Relaxed structures from a DFT study of interstitial Cu at the I3 (T2) stacking fault on (0001) in Ge (P63/mmc)

They can include metastable forms, forms that only their symmetry keeps from distorting, and reference structures, such as a clean host or a free molecule. Many lattices were held, and may come from another functional. Learned potentials proposed many of the starting structures, and made any amorphous part.

A periodic cell with the fault and a point defect at one site (1 Cu and 192 Ge atoms, charge +1), relaxed in r2SCAN:
193
Lattice="11.9986 -6.9274 0 0 13.8548 0 0 0 26.3789" pbc="T T T"
Ge 5.999 -3.463 0.023
Ge 9.998 -3.463 0.023
Ge 0 0 0.023
Ge 4.001 0.001 0.023
Ge 7.999 0 0.023
Ge 2.001 3.465 0.023
Ge 5.999 3.464 0.023
Ge 9.998 3.463 0.023
Ge 0 6.928 0.023
Ge 3.999 6.928 0.023
Ge 7.998 6.928 0.023
Ge 2 10.39 0.023
Ge 5.999 -3.463 2.493
Ge 9.998 -3.463 2.493
Ge 0 0 2.493
Ge 4 0.001 2.493
Ge 7.999 0 2.493
Ge 2 3.465 2.493
Ge 5.999 3.464 2.493
Ge 9.998 3.463 2.493
Ge 0 6.928 2.493
Ge 3.999 6.928 2.493
Ge 7.998 6.928 2.493
Ge 2 10.39 2.493
Ge 9.997 -5.773 3.319
Ge 3.998 -2.31 3.319
Ge 7.997 -2.309 3.322
Ge 1.999 1.155 3.319
Ge 5.999 1.155 3.322
Ge 9.998 1.153 3.322
Ge -0.001 4.618 3.319
Ge 3.999 4.619 3.321
Ge 7.998 4.618 3.319
Ge 11.997 4.617 3.319
Ge 1.998 8.081 3.322
Ge 5.997 8.082 3.322
Ge 9.996 -5.772 5.789
Ge 3.999 -2.31 5.789
Ge 7.997 -2.309 5.792
Ge 2.001 1.155 5.789
Ge 6 1.155 5.793
Ge 9.998 1.152 5.793
Ge -0.001 4.618 5.789
Ge 4 4.619 5.792
Ge 7.997 4.617 5.789
Ge 1.999 8.079 5.792
Ge 5.997 8.082 5.793
Ge -0.001 11.542 5.79
Ge 5.998 -3.463 6.622
Ge 9.999 -3.462 6.616
Ge 0 0 6.61
Ge 4.001 -0.001 6.616
Ge 7.999 0 6.622
Ge 2 3.466 6.616
Ge 6 3.464 6.623
Ge 9.997 3.463 6.616
Ge 0 6.926 6.622
Ge 3.999 6.927 6.622
Ge 7.997 6.926 6.616
Ge 2.002 10.39 6.616
Ge 9.995 -3.46 9.088
Ge 0 -0.001 9.08
Ge 4.005 -0.001 9.088
Ge 7.999 -0.001 9.095
Ge 2.002 3.468 9.088
Ge 6 3.464 9.098
Ge 9.996 3.458 9.088
Ge -0.001 6.925 9.097
Ge 3.999 6.927 9.095
Ge 7.993 6.927 9.088
Ge 2.002 10.385 9.088
Ge 5.997 10.391 9.097
Ge 7.996 -2.31 9.921
Ge 11.997 -2.317 9.92
Ge 2 1.154 9.893
Ge 6 1.154 9.921
Ge 9.997 1.151 9.921
Ge 4 4.618 9.921
Ge 8.003 4.62 9.92
Ge 1.998 8.078 9.921
Ge 5.996 8.081 9.921
Ge 9.996 8.082 9.893
Ge -0.001 11.543 9.893
Ge 3.993 11.547 9.92
Ge 9.981 -5.763 12.343
Ge 2.019 1.164 12.343
Ge 0.001 11.523 12.343
Ge 4.026 -2.325 12.376
Ge 8 -2.312 12.372
Ge 5.999 1.154 12.372
Ge 10 1.154 12.372
Ge 0.001 4.647 12.376
Ge 4 4.616 12.371
Ge 7.974 4.603 12.376
Ge 1.999 8.082 12.372
Ge 6.001 8.082 12.372
Ge 2.004 -1.159 13.178
Ge 9.989 -1.152 13.21
Ge 6.008 -1.15 13.211
Ge 0 2.313 13.178
Ge 4.006 2.312 13.21
Ge 8 2.298 13.211
Ge 2.009 5.776 13.21
Ge 5.991 5.777 13.21
Ge 9.995 5.769 13.178
Ge -0.001 9.228 13.211
Ge 3.998 9.225 13.211
Ge 7.992 9.239 13.21
Cu 11.996 6.924 14.434
Ge 7.993 -4.616 15.685
Ge 2.003 -1.157 15.717
Ge 9.99 -1.152 15.685
Ge 6.007 -1.15 15.685
Ge 0 2.311 15.717
Ge 4.006 2.312 15.685
Ge 8 2.298 15.685
Ge 2.009 5.776 15.685
Ge 5.991 5.778 15.685
Ge 9.996 5.77 15.718
Ge 0 9.228 15.686
Ge 3.998 9.226 15.685
Ge 4.025 -2.324 16.519
Ge 8 -2.311 16.523
Ge 5.999 1.155 16.523
Ge 10 1.154 16.524
Ge 0.001 4.646 16.519
Ge 4 4.617 16.523
Ge 7.975 4.604 16.519
Ge 1.999 8.082 16.523
Ge 6.001 8.082 16.524
Ge 9.981 -5.762 16.552
Ge 2.019 1.164 16.552
Ge 0.001 11.524 16.552
Ge 9.997 -5.773 19.002
Ge 7.997 -2.309 18.974
Ge 2.001 1.155 19.002
Ge 6 1.154 18.974
Ge 9.998 1.152 18.974
Ge -0.001 4.611 18.974
Ge 4 4.618 18.974
Ge 8.003 4.62 18.975
Ge 1.999 8.079 18.974
Ge 5.997 8.082 18.974
Ge -0.001 11.543 19.002
Ge 3.994 11.547 18.975
Ge 5.998 -3.464 19.798
Ge 9.996 -3.459 19.807
Ge 0 0 19.814
Ge 4.005 -0.001 19.807
Ge 7.999 -0.001 19.8
Ge 2.003 3.468 19.807
Ge 6 3.464 19.797
Ge 9.996 3.458 19.807
Ge 0 6.925 19.798
Ge 4 6.927 19.8
Ge 7.994 6.927 19.807
Ge 2.003 10.385 19.807
Ge 5.999 -3.463 22.273
Ge 9.999 -3.461 22.279
Ge 0.001 0 22.285
Ge 4.002 -0.001 22.279
Ge 7.999 0 22.273
Ge 2 3.466 22.279
Ge 6.001 3.465 22.272
Ge 9.997 3.463 22.279
Ge 0.001 6.926 22.273
Ge 4 6.928 22.273
Ge 7.998 6.926 22.279
Ge 2.002 10.39 22.279
Ge 9.996 -5.772 23.105
Ge 4 -2.31 23.106
Ge 7.997 -2.309 23.103
Ge 2.002 1.156 23.105
Ge 6 1.155 23.103
Ge 9.998 1.152 23.102
Ge -0.001 4.619 23.106
Ge 4.001 4.619 23.103
Ge 7.998 4.617 23.106
Ge 1.999 8.08 23.103
Ge 5.997 8.082 23.102
Ge 0 11.543 23.106
Ge 9.997 -5.773 25.576
Ge 3.999 -2.31 25.576
Ge 7.997 -2.309 25.574
Ge 2 1.155 25.576
Ge 5.999 1.155 25.573
Ge 9.998 1.153 25.573
Ge -0.001 4.618 25.576
Ge 4 4.619 25.573
Ge 7.998 4.618 25.576
Ge 1.998 8.081 25.574
Ge 5.997 8.083 25.573
Ge -0.001 11.544 25.576

A periodic cell with the fault and a point defect at one site (1 Cu and 192 Ge atoms, charge +1), relaxed in r2SCAN:
193
Lattice="11.9986 -6.9274 0 0 13.8548 0 0 0 26.3789" pbc="T T T"
Ge 6.001 -3.46 0.024
Ge 9.997 -3.46 0.024
Ge 0 0.003 0.023
Ge 4 0.003 0.023
Ge 8.001 0.002 0.024
Ge 2 3.468 0.023
Ge 6.002 3.468 0.024
Ge 9.998 3.467 0.024
Ge -0.001 6.933 0.024
Ge 4.001 6.933 0.024
Ge 7.998 6.93 0.024
Ge 2 10.394 0.024
Ge 6.001 -3.46 2.493
Ge 9.997 -3.46 2.493
Ge 0 0.003 2.494
Ge 4 0.003 2.493
Ge 8.001 0.003 2.493
Ge 2 3.468 2.494
Ge 6.001 3.468 2.493
Ge 9.997 3.467 2.493
Ge 0 6.933 2.493
Ge 4.001 6.933 2.493
Ge 7.998 6.93 2.493
Ge 2 10.394 2.493
Ge 9.996 -5.77 3.317
Ge 3.999 -2.308 3.318
Ge 7.998 -2.306 3.323
Ge 11.996 -2.305 3.317
Ge 1.999 1.157 3.32
Ge 6 1.158 3.318
Ge 9.997 1.158 3.321
Ge 4.001 4.623 3.317
Ge 7.998 4.622 3.323
Ge 11.997 4.62 3.318
Ge 1.999 8.085 3.319
Ge 5.999 8.086 3.322
Ge 9.993 -5.77 5.787
Ge 4 -2.31 5.788
Ge 7.998 -2.306 5.793
Ge 11.993 -2.303 5.786
Ge 1.999 1.157 5.792
Ge 6.003 1.158 5.787
Ge 9.997 1.159 5.791
Ge 4.003 4.625 5.786
Ge 7.999 4.621 5.793
Ge 11.997 4.617 5.788
Ge 1.999 8.086 5.788
Ge 6 8.086 5.792
Ge 6 -3.46 6.622
Ge 9.999 -3.462 6.619
Ge 4.005 0 6.607
Ge 8 0.003 6.622
Ge 2 3.475 6.603
Ge 6 3.465 6.619
Ge 9.999 3.467 6.622
Ge 0 6.934 6.615
Ge 4 6.934 6.616
Ge 7.998 6.93 6.622
Ge 11.993 6.927 6.607
Ge 2 10.395 6.619
Ge 5.999 -3.459 9.095
Ge 9.995 -3.46 9.092
Ge 4.016 -0.008 9.078
Ge 8.002 0.004 9.095
Ge 11.996 0.013 9.086
Ge 1.999 3.505 9.072
Ge 6.002 3.467 9.092
Ge 9.997 3.468 9.095
Ge 4 6.94 9.086
Ge 7.994 6.931 9.095
Ge 11.98 6.919 9.078
Ge 1.999 10.39 9.092
Ge 1.997 1.173 9.805
Ge 9.994 -5.769 9.92
Ge 7.996 -2.306 9.921
Ge 11.989 -2.294 9.907
Ge 6 1.158 9.92
Ge 9.997 1.16 9.922
Ge 4.006 4.633 9.908
Ge 7.999 4.622 9.921
Ge 1.998 8.082 9.922
Ge 5.997 8.088 9.923
Ge 0.001 11.542 9.922
Ge 3.995 11.543 9.922
Ge 1.999 1.096 12.233
Ge 8.008 -2.316 12.372
Ge 11.993 -2.282 12.356
Ge 6.035 1.113 12.376
Ge 10.001 1.155 12.374
Ge 4.005 4.645 12.357
Ge 7.99 4.611 12.372
Ge 9.961 8.04 12.375
Ge 2 8.076 12.375
Ge 5.997 8.082 12.374
Ge -0.001 11.529 12.374
Ge 4 11.529 12.374
Ge 11.939 -4.598 13.143
Ge 4.054 2.328 13.143
Ge 6 -1.187 13.212
Ge 9.993 -1.15 13.209
Ge 8.006 2.307 13.21
Ge 9.997 5.741 13.212
Ge 1.999 5.767 13.209
Ge 6.003 5.778 13.21
Ge 0.001 9.225 13.21
Ge 3.996 9.225 13.21
Ge 7.99 9.235 13.211
Ge 1.999 12.683 13.199
Cu 1.995 2.018 14.448
Ge 6 -1.187 15.684
Ge 9.993 -1.15 15.686
Ge 8.006 2.307 15.685
Ge 9.997 5.74 15.684
Ge 1.999 5.767 15.687
Ge 6.003 5.777 15.687
Ge 0.001 9.224 15.686
Ge 3.996 9.225 15.686
Ge 7.99 9.234 15.685
Ge 1.999 12.684 15.697
Ge 11.94 -4.598 15.753
Ge 4.054 2.328 15.752
Ge 8.008 -2.316 16.523
Ge 11.993 -2.282 16.54
Ge 6.036 1.113 16.52
Ge 10.001 1.154 16.522
Ge 4.005 4.644 16.54
Ge 7.99 4.611 16.524
Ge 9.961 8.04 16.52
Ge 2 8.076 16.521
Ge 5.997 8.082 16.522
Ge 0 11.529 16.522
Ge 4 11.529 16.522
Ge 1.999 1.096 16.662
Ge 9.995 -5.77 18.976
Ge 7.997 -2.306 18.974
Ge 11.989 -2.294 18.989
Ge 6 1.158 18.975
Ge 9.998 1.16 18.973
Ge 4.007 4.633 18.988
Ge 7.999 4.621 18.975
Ge 1.999 8.082 18.974
Ge 5.998 8.087 18.974
Ge 0.002 11.542 18.974
Ge 3.995 11.543 18.974
Ge 1.998 1.174 19.091
Ge 5.999 -3.46 19.801
Ge 9.995 -3.46 19.804
Ge 4.016 -0.008 19.818
Ge 8.002 0.003 19.801
Ge 11.996 0.013 19.81
Ge 1.999 3.505 19.824
Ge 6.002 3.467 19.804
Ge 9.998 3.467 19.801
Ge 4.001 6.94 19.81
Ge 7.995 6.931 19.801
Ge 11.98 6.918 19.818
Ge 2 10.39 19.804
Ge 6 -3.46 22.274
Ge 10 -3.462 22.277
Ge 4.006 0 22.288
Ge 8 0.003 22.274
Ge 2 3.475 22.293
Ge 6 3.465 22.277
Ge 9.999 3.467 22.274
Ge 0 6.934 22.281
Ge 4 6.934 22.28
Ge 7.998 6.93 22.274
Ge 11.993 6.927 22.289
Ge 2 10.394 22.276
Ge 9.994 -5.77 23.109
Ge 4 -2.311 23.108
Ge 7.999 -2.307 23.102
Ge 11.994 -2.303 23.11
Ge 1.999 1.157 23.104
Ge 6.003 1.157 23.109
Ge 9.997 1.159 23.104
Ge 4.004 4.625 23.11
Ge 7.999 4.621 23.102
Ge 1.999 8.086 23.108
Ge 6 8.086 23.104
Ge -0.001 11.544 23.108
Ge 9.996 -5.77 25.578
Ge 3.999 -2.308 25.577
Ge 7.998 -2.306 25.573
Ge 11.996 -2.305 25.579
Ge 1.999 1.157 25.575
Ge 6 1.158 25.578
Ge 9.997 1.158 25.574
Ge 4.001 4.623 25.579
Ge 7.999 4.622 25.573
Ge 11.997 4.62 25.577
Ge 1.999 8.085 25.577
Ge 5.999 8.086 25.574

A periodic cell with the fault and a point defect at one site (1 Cu and 192 Ge atoms, charge +1), relaxed in r2SCAN:
193
Lattice="11.9986 -6.9274 0 0 13.8548 0 0 0 26.3789" pbc="T T T"
Ge 6.008 -3.466 0.024
Ge 9.988 -3.473 0.024
Ge 8.007 -0.004 0.024
Ge 5.996 3.461 -0.002
Ge 10.003 3.458 0.024
Ge 0.002 6.936 0.024
Ge 4 6.936 0.024
Ge 7.996 6.934 0.023
Ge 11.993 6.924 0.024
Ge 1.987 10.386 0.024
Cu 3.946 2.28 1.248
Ge 6.007 -3.467 2.493
Ge 9.989 -3.472 2.493
Ge 4.002 -0.01 2.525
Ge 8.006 -0.004 2.493
Ge 1.993 3.47 2.525
Ge 5.995 3.461 2.519
Ge 10.003 3.457 2.493
Ge 0.001 6.935 2.493
Ge 4 6.935 2.493
Ge 7.996 6.933 2.493
Ge 11.993 6.924 2.493
Ge 1.988 10.387 2.493
Ge 7.998 -2.308 3.335
Ge 11.969 -2.297 3.333
Ge 9.998 1.152 3.335
Ge 8.015 4.627 3.331
Ge 11.994 4.619 3.335
Ge 2 8.081 3.335
Ge 5.997 8.082 3.334
Ge 9.998 8.077 3.335
Ge 3.996 11.514 3.333
Ge 1.982 1.144 3.363
Ge 6.016 1.142 3.363
Ge 3.997 4.639 3.363
Ge 3.999 -2.306 5.807
Ge 8 -2.309 5.805
Ge 1.999 1.154 5.833
Ge 6.001 1.154 5.832
Ge 9.999 1.154 5.805
Ge 0.002 4.616 5.807
Ge 4 4.62 5.832
Ge 7.996 4.616 5.806
Ge 11.997 4.618 5.805
Ge 2 8.082 5.805
Ge 5.999 8.082 5.804
Ge 9.998 8.08 5.805
Ge 6.001 -3.463 6.633
Ge 9.999 -3.465 6.634
Ge 4.001 -0.001 6.647
Ge 8.006 -0.003 6.642
Ge 2 3.466 6.647
Ge 6.002 3.465 6.648
Ge 10 3.463 6.633
Ge 0.002 6.929 6.633
Ge 4.001 6.935 6.642
Ge 7.999 6.928 6.633
Ge 11.994 6.924 6.642
Ge 1.999 10.392 6.634
Ge 5.999 -3.463 9.107
Ge 10 -3.464 9.108
Ge -0.001 -0.001 9.114
Ge 4 -0.001 9.119
Ge 8.002 -0.001 9.114
Ge 1.999 3.465 9.119
Ge 6.001 3.465 9.119
Ge 9.998 3.464 9.108
Ge 0.001 6.927 9.108
Ge 4 6.93 9.114
Ge 7.999 6.927 9.107
Ge 2 10.392 9.108
Ge 9.997 -5.772 9.934
Ge 7.999 -2.311 9.933
Ge 11.996 -2.308 9.936
Ge 1.998 1.154 9.938
Ge 6.001 1.154 9.938
Ge 10 1.155 9.934
Ge 3.999 4.621 9.938
Ge 8.001 4.62 9.937
Ge 1.999 8.083 9.934
Ge 6.001 8.083 9.933
Ge -0.001 11.544 9.934
Ge 3.999 11.543 9.936
Ge 10 -5.772 12.385
Ge 4.001 -2.309 12.387
Ge 8.001 -2.309 12.385
Ge 2.001 1.155 12.389
Ge 6.001 1.155 12.388
Ge 10.001 1.156 12.385
Ge 0 4.62 12.387
Ge 4.001 4.62 12.388
Ge 8.001 4.62 12.388
Ge 2 8.084 12.385
Ge 6.001 8.084 12.385
Ge 0.001 11.546 12.385
Ge 8 -4.618 13.209
Ge 2 -1.155 13.21
Ge 6 -1.155 13.21
Ge 9.998 -1.154 13.21
Ge 0 2.31 13.21
Ge 4.001 2.31 13.211
Ge 8.001 2.31 13.21
Ge 2 5.774 13.21
Ge 6.001 5.775 13.21
Ge 10 5.774 13.21
Ge 0.001 9.237 13.21
Ge 4 9.236 13.209
Ge 8 -4.618 15.685
Ge 2 -1.155 15.686
Ge 6.001 -1.155 15.685
Ge 9.999 -1.154 15.685
Ge 0 2.31 15.686
Ge 4 2.31 15.686
Ge 8.001 2.31 15.686
Ge 2 5.774 15.685
Ge 6.001 5.774 15.685
Ge 10 5.774 15.685
Ge 0.001 9.237 15.685
Ge 4 9.236 15.685
Ge 10 -5.772 16.51
Ge 4.001 -2.309 16.508
Ge 8.001 -2.309 16.509
Ge 2.001 1.155 16.508
Ge 6.002 1.155 16.508
Ge 10.002 1.156 16.51
Ge 0.001 4.62 16.508
Ge 4.001 4.62 16.508
Ge 8.002 4.62 16.508
Ge 2.001 8.084 16.51
Ge 6.002 8.084 16.51
Ge 0.001 11.546 16.51
Ge 9.998 -5.773 18.961
Ge 8 -2.31 18.961
Ge 11.997 -2.308 18.959
Ge 1.999 1.154 18.959
Ge 6.001 1.154 18.958
Ge 10.001 1.155 18.961
Ge 4 4.62 18.958
Ge 8.001 4.619 18.959
Ge 1.999 8.083 18.961
Ge 6.001 8.083 18.961
Ge 0 11.544 18.962
Ge 4 11.543 18.959
Ge 6 -3.462 19.787
Ge 10 -3.464 19.787
Ge -0.001 -0.001 19.781
Ge 4.001 -0.001 19.778
Ge 8.003 -0.001 19.781
Ge 1.999 3.465 19.778
Ge 6.001 3.465 19.777
Ge 9.999 3.464 19.788
Ge 0.002 6.927 19.787
Ge 4.001 6.93 19.781
Ge 7.999 6.927 19.787
Ge 2.001 10.392 19.787
Ge 4.002 -0.001 22.249
Ge 2 3.466 22.25
Ge 6.003 3.466 22.249
Ge 6.002 -3.463 22.261
Ge 9.999 -3.465 22.261
Ge 8.007 -0.002 22.253
Ge 10 3.463 22.262
Ge 0.002 6.929 22.262
Ge 4.001 6.935 22.253
Ge 8 6.929 22.262
Ge 11.994 6.925 22.253
Ge 1.999 10.391 22.261
Ge 9.999 -5.774 23.09
Ge 3.999 -2.307 23.088
Ge 8 -2.308 23.09
Ge 1.999 1.154 23.064
Ge 6.002 1.154 23.064
Ge 9.999 1.154 23.091
Ge 0.002 4.617 23.088
Ge 4.001 4.62 23.064
Ge 7.997 4.617 23.09
Ge 2.001 8.082 23.09
Ge 5.999 8.082 23.09
Ge 0 11.546 23.09
Ge 1.982 1.144 25.533
Ge 6.017 1.141 25.533
Ge 3.996 4.639 25.533
Ge 7.998 -2.308 25.56
Ge 11.968 -2.296 25.562
Ge 9.998 1.153 25.56
Ge 8.015 4.627 25.565
Ge 11.994 4.619 25.56
Ge 2.001 8.08 25.56
Ge 5.997 8.082 25.56
Ge 9.998 8.077 25.56
Ge 3.996 11.513 25.562
Ge 4.002 -0.011 26.37
Ge 1.991 3.471 26.37

A periodic cell with the fault and a point defect at one site (1 Cu and 192 Ge atoms, charge +1), relaxed in r2SCAN:
193
Lattice="11.9986 -6.9274 0 0 13.8548 0 0 0 26.3789" pbc="T T T"
Ge 6.005 -3.468 0.023
Ge 9.998 -3.43 0.025
Ge 8.007 0.002 0.024
Ge 2 3.484 0.014
Ge 5.999 3.497 0.025
Ge 9.993 3.459 0.023
Ge 0.002 6.942 0.023
Ge 3.997 6.942 0.023
Ge 7.99 6.929 0.024
Ge 1.999 10.401 0.022
Cu 1.998 0.241 1.26
Ge 6.005 -3.468 2.494
Ge 9.998 -3.43 2.492
Ge 8.007 0.002 2.493
Ge 2 3.484 2.503
Ge 5.999 3.497 2.492
Ge 9.993 3.459 2.494
Ge 0.002 6.942 2.494
Ge 3.997 6.942 2.494
Ge 7.99 6.93 2.493
Ge 1.999 10.401 2.495
Ge 4.063 -0.02 2.557
Ge 11.935 6.908 2.558
Ge 9.958 -5.73 3.333
Ge 7.989 -2.302 3.336
Ge 6.036 1.197 3.333
Ge 10 1.155 3.334
Ge -0.001 4.637 3.333
Ge 3.998 4.638 3.333
Ge 8.006 4.626 3.336
Ge 1.998 8.091 3.332
Ge 5.996 8.083 3.334
Ge 11.99 4.593 3.352
Ge 4.006 11.521 3.353
Ge 1.998 1.214 3.463
Ge 9.994 -5.77 5.807
Ge 7.995 -2.312 5.806
Ge 11.995 -2.31 5.804
Ge 9.999 1.149 5.805
Ge 6.002 1.157 5.808
Ge 4.001 4.617 5.804
Ge 8.001 4.615 5.806
Ge 11.996 4.6 5.82
Ge 1.999 8.079 5.804
Ge 5.998 8.076 5.804
Ge 4.001 11.528 5.82
Ge 1.999 1.134 5.912
Ge 9.998 -3.462 6.638
Ge 8.001 -0.003 6.636
Ge 2 3.476 6.647
Ge 6 3.466 6.638
Ge 9.994 3.454 6.643
Ge 0.002 6.925 6.636
Ge 3.998 6.925 6.637
Ge 7.997 6.924 6.636
Ge 2 10.382 6.649
Ge 6.005 10.381 6.643
Ge 4.024 -0.021 6.654
Ge 11.975 6.906 6.653
Ge 9.999 -3.466 9.111
Ge 4.006 -0.007 9.126
Ge 7.999 -0.003 9.11
Ge 1.999 3.464 9.119
Ge 5.998 3.461 9.111
Ge 9.996 3.457 9.114
Ge 0 6.925 9.11
Ge 3.998 6.925 9.11
Ge 7.998 6.924 9.11
Ge 11.991 6.92 9.125
Ge 1.999 10.386 9.12
Ge 6.001 10.385 9.114
Ge 7.998 -2.312 9.935
Ge 11.996 -2.311 9.937
Ge 1.998 1.149 9.934
Ge 9.997 1.148 9.935
Ge 6.003 1.153 9.94
Ge 4 4.617 9.937
Ge 7.997 4.615 9.935
Ge 11.995 4.609 9.941
Ge 1.998 8.076 9.938
Ge 5.998 8.075 9.935
Ge 9.993 8.081 9.94
Ge 4.001 11.537 9.941
Ge 7.999 -2.312 12.386
Ge 9.999 1.15 12.386
Ge 2 1.151 12.386
Ge 6.002 1.153 12.39
Ge 0 4.616 12.388
Ge 4 4.615 12.388
Ge 7.999 4.616 12.386
Ge 2 8.077 12.388
Ge 6 8.077 12.386
Ge 9.997 8.08 12.39
Ge -0.001 11.54 12.391
Ge 4.001 11.54 12.391
Ge 6 -1.158 13.211
Ge 9.998 -1.158 13.21
Ge -0.001 2.306 13.21
Ge 3.999 2.305 13.21
Ge 8.001 2.307 13.211
Ge 1.999 5.768 13.21
Ge 5.999 5.769 13.211
Ge 9.997 5.77 13.21
Ge -0.001 9.23 13.211
Ge 3.999 9.23 13.211
Ge 7.996 9.234 13.21
Ge 1.999 12.696 13.21
Ge 6 -1.158 15.685
Ge 9.998 -1.158 15.685
Ge -0.001 2.306 15.686
Ge 3.999 2.305 15.686
Ge 8.001 2.307 15.685
Ge 1.999 5.768 15.685
Ge 5.999 5.769 15.685
Ge 9.997 5.77 15.685
Ge -0.001 9.23 15.685
Ge 3.999 9.23 15.685
Ge 7.996 9.234 15.685
Ge 1.999 12.696 15.686
Ge 8 -2.312 16.51
Ge 9.999 1.15 16.51
Ge 2 1.151 16.51
Ge 6.002 1.153 16.506
Ge 0 4.616 16.508
Ge 4 4.615 16.508
Ge 7.999 4.616 16.51
Ge 2 8.077 16.508
Ge 6 8.077 16.51
Ge 9.997 8.08 16.506
Ge -0.001 11.541 16.505
Ge 4.001 11.541 16.505
Ge 7.998 -2.312 18.961
Ge 11.996 -2.311 18.958
Ge 1.998 1.149 18.962
Ge 9.998 1.148 18.96
Ge 6.003 1.153 18.956
Ge 4 4.617 18.958
Ge 7.997 4.615 18.961
Ge 11.995 4.609 18.954
Ge 1.998 8.076 18.958
Ge 5.998 8.076 18.96
Ge 9.992 8.081 18.956
Ge 4.001 11.537 18.955
Ge 9.999 -3.466 19.784
Ge 4.006 -0.007 19.771
Ge 7.999 -0.003 19.786
Ge 1.999 3.464 19.776
Ge 5.998 3.461 19.784
Ge 9.996 3.457 19.782
Ge 0 6.925 19.786
Ge 3.998 6.925 19.786
Ge 7.998 6.924 19.786
Ge 11.99 6.92 19.771
Ge 1.999 10.386 19.776
Ge 6.001 10.385 19.781
Ge 4.023 -0.021 22.242
Ge 2 3.476 22.249
Ge 11.975 6.906 22.242
Ge 2 10.382 22.247
Ge 9.998 -3.462 22.257
Ge 8.001 -0.003 22.26
Ge 6 3.465 22.258
Ge 9.994 3.454 22.253
Ge 0.002 6.925 22.26
Ge 3.998 6.925 22.259
Ge 7.997 6.924 22.26
Ge 6.005 10.381 22.253
Ge 1.999 1.134 22.984
Ge 9.994 -5.77 23.088
Ge 7.996 -2.312 23.089
Ge 11.995 -2.31 23.092
Ge 9.999 1.148 23.091
Ge 6.002 1.157 23.088
Ge 4.001 4.617 23.092
Ge 8.001 4.615 23.09
Ge 11.995 4.6 23.076
Ge 1.999 8.079 23.092
Ge 5.998 8.076 23.091
Ge 4.001 11.528 23.076
Ge 1.998 1.214 25.434
Ge 11.99 4.593 25.544
Ge 4.006 11.521 25.543
Ge 9.959 -5.73 25.563
Ge 7.99 -2.302 25.56
Ge 6.036 1.197 25.563
Ge 10 1.155 25.562
Ge -0.001 4.637 25.562
Ge 3.998 4.637 25.562
Ge 8.006 4.625 25.56
Ge 1.998 8.091 25.564
Ge 5.996 8.083 25.562
Ge 4.063 -0.02 26.339
Ge 11.935 6.908 26.339
